Relaxed surfaces of MgAs2O4 (P42/mbc)

Miller indices refer to the conventional cell with roughly a = 8.3 Å, c = 5.7 Å. A slab's termination, or an adsorbate's site, needn't be the most stable one. Unless it was free, the lattice is the bulk crystal's, which may come from another functional.

A (110) slab (16 As, 8 Mg and 32 O atoms), relaxed in r2SCAN with the first 16 atoms held:
56
Lattice="5.6843 0 0 0 11.7441 0 0 0 27.62" pbc="T T F"
As 2.842 5.966 11.709
As 0 11.65 11.709
O 0 2.807 12.287
O 2.842 3.065 12.287
O 1.421 8.808 13.032
O 4.263 8.808 13.032
As 2.842 2.101 13.716
As 0 3.771 13.716
As 0 7.973 13.904
As 2.842 9.643 13.904
O 1.421 2.936 14.588
O 4.263 2.936 14.588
O 2.842 8.679 15.333
O 0 8.937 15.333
As 0 0.094 15.911
As 2.842 5.778 15.911
O 1.421 2.936 7.184
O 4.263 2.936 7.184
As 0 2.152 7.985
As 2.842 3.72 7.985
O 2.842 2.796 9.489
O 0 3.076 9.489
As 0 5.888 9.931
As 2.842 11.728 9.931
O 0 7.466 10.678
O 2.842 10.15 10.678
Mg 1.421 2.936 10.838
Mg 4.263 2.936 10.838
O 2.842 7.424 10.772
O 0 10.192 10.772
O 1.441 0.743 10.9
O 4.243 0.743 10.9
O 1.401 5.129 10.9
O 4.283 5.129 10.9
Mg 1.421 8.808 10.962
Mg 4.263 8.808 10.962
Mg 1.421 2.936 16.658
Mg 4.263 2.936 16.658
O 1.401 6.615 16.72
O 4.283 6.615 16.72
O 1.441 11.002 16.72
O 4.243 11.002 16.72
O 0 1.552 16.848
O 2.842 4.32 16.848
Mg 1.421 8.808 16.782
Mg 4.263 8.808 16.782
O 2.842 1.594 16.942
O 0 4.278 16.942
As 2.842 0.016 17.689
As 0 5.856 17.689
O 0 8.668 18.131
O 2.842 8.948 18.131
As 2.842 8.024 19.635
As 0 9.592 19.635
O 1.421 8.808 20.436
O 4.263 8.808 20.436

A (201) slab (32 As, 16 Mg and 64 O atoms), relaxed in r2SCAN:
112
Lattice="8.3043 0 0 0 14.0786 0 0 0 28.5772" pbc="T T F"
As 0.31 4.124 7.28
As 3.842 11.164 7.28
O 1.684 5.193 7.734
O 2.468 12.232 7.734
O 5.345 6.482 8.116
O 7.112 13.521 8.116
O 0.635 2.69 8.228
O 3.517 9.729 8.228
O 7.332 4.682 8.498
O 5.125 11.721 8.498
Mg 0.008 0.857 8.566
As 6.974 6.496 8.586
Mg 4.144 7.897 8.566
As 5.483 13.535 8.586
As 2.48 5.241 9.365
As 1.672 12.28 9.365
O 1.572 0.086 9.569
O 2.58 7.126 9.569
O 7.181 1.598 10.001
O 5.275 8.637 10.001
Mg 8.249 3.281 10.08
Mg 4.207 10.321 10.08
O 1.085 4.912 10.277
O 3.067 11.951 10.277
As 2.739 1.222 10.528
O 6.851 6.546 10.492
As 1.413 8.261 10.528
O 5.606 13.585 10.492
O 1.473 2.312 11.315
O 2.68 9.351 11.315
As 6.786 0.611 11.364
As 5.671 7.651 11.364
O 7.297 3.833 11.731
O 5.16 10.872 11.731
Mg 0.009 5.566 11.776
Mg 4.143 12.605 11.776
O 3.05 0.212 11.88
O 1.103 7.251 11.88
As 5.618 3.639 12.055
As 6.838 10.679 12.055
O 5.599 1.79 12.201
O 6.857 8.829 12.201
O 1.415 4.618 13.123
O 2.738 11.657 13.123
As 1.502 2.766 13.15
As 2.65 9.806 13.15
O 7.2 6.218 13.309
O 5.256 13.258 13.309
O 3.196 2.615 13.424
O 0.956 9.654 13.424
Mg 4.144 0.842 13.452
Mg 0.008 7.881 13.452
O 5.646 4.064 13.873
As 2.675 5.759 13.888
O 6.811 11.103 13.873
As 1.477 12.798 13.888
As 6.827 5.254 14.689
O 1.493 6.949 14.704
As 5.629 12.293 14.689
O 2.659 13.989 14.704
Mg 4.16 3.132 15.125
Mg 8.296 10.171 15.125
O 5.108 1.359 15.153
O 7.348 8.398 15.153
O 3.048 4.795 15.268
O 1.104 11.834 15.268
As 6.803 1.207 15.427
As 5.654 8.247 15.427
O 5.567 6.395 15.454
O 6.89 13.434 15.454
O 2.705 2.184 16.376
O 1.447 9.223 16.376
As 2.686 0.334 16.522
As 1.466 7.374 16.522
O 5.255 3.762 16.698
O 7.202 10.801 16.698
O 1.008 0.141 16.847
Mg 4.161 5.447 16.801
O 3.144 7.18 16.847
Mg 8.296 12.487 16.801
As 1.518 3.362 17.213
As 2.634 10.402 17.213
O 6.832 1.661 17.262
O 5.625 8.701 17.262
As 5.565 2.752 18.049
As 6.892 9.791 18.049
O 2.699 4.467 18.085
O 1.454 11.506 18.085
O 5.237 6.101 18.301
O 7.219 13.14 18.301
Mg 0.055 0.692 18.497
Mg 4.097 7.732 18.497
O 1.123 2.376 18.577
O 3.029 9.415 18.577
O 6.732 3.887 19.008
O 5.724 10.927 19.008
As 6.633 5.772 19.212
As 5.824 12.811 19.212
Mg 8.296 3.116 20.012
As 2.822 4.517 19.991
Mg 4.16 10.156 20.012
As 1.33 11.557 19.991
O 3.179 6.331 20.079
O 0.973 13.371 20.079
O 7.669 1.284 20.349
O 4.787 8.323 20.349
O 1.193 4.531 20.462
O 2.959 11.571 20.462
O 5.836 5.82 20.843
O 6.62 12.859 20.843
As 4.462 6.889 21.297
As 7.994 13.928 21.297

A (100) slab (16 As, 8 Mg and 32 O atoms), relaxed in r2SCAN:
56
Lattice="5.6843 0 0 0 8.3043 0 0 0 32.0288" pbc="T T F"
As 0 5.426 6.992
O 1.407 6.565 7.03
O 4.277 6.565 7.03
As 2.842 6.667 8.121
O 0 4.94 8.695
O 2.842 5.018 8.733
Mg 1.42 4.268 9.825
Mg 4.264 4.268 9.825
O 0 3.1 10.669
O 2.842 3.147 10.686
As 2.842 1.493 11.162
O 1.411 5.712 11.35
O 4.273 5.712 11.35
As 0 6.935 11.346
As 0 2.755 12.35
O 1.429 1.553 12.384
O 4.255 1.553 12.384
As 2.842 5.75 12.545
O 2.842 7.434 12.871
O 0 7.281 13.03
Mg 1.421 0.066 13.938
Mg 4.264 0.066 13.938
O 0 1.151 14.847
O 2.842 0.972 15.027
As 2.842 2.664 15.356
As 0 5.634 15.491
O 1.421 6.841 15.466
O 4.263 6.841 15.466
As 0 1.482 16.537
O 1.421 2.689 16.563
O 4.263 2.689 16.563
As 2.842 6.816 16.673
O 2.842 5.124 17.002
O 0 5.303 17.182
Mg 1.421 4.218 18.091
Mg 4.264 4.218 18.091
O 0 3.129 18.998
O 2.842 3.282 19.158
As 2.842 1.597 19.484
O 1.429 5.705 19.645
O 4.255 5.705 19.645
As 0 6.907 19.679
O 1.411 1.559 20.679
O 4.273 1.559 20.679
As 0 2.783 20.683
As 2.842 5.645 20.867
O 2.842 7.299 21.343
O 0 7.252 21.359
Mg 1.42 0.116 22.204
Mg 4.264 0.116 22.204
O 0 0.788 23.334
O 2.842 0.866 23.295
As 2.842 2.515 23.908
As 0 1.274 25.037
O 1.407 2.413 24.998
O 4.277 2.413 24.998
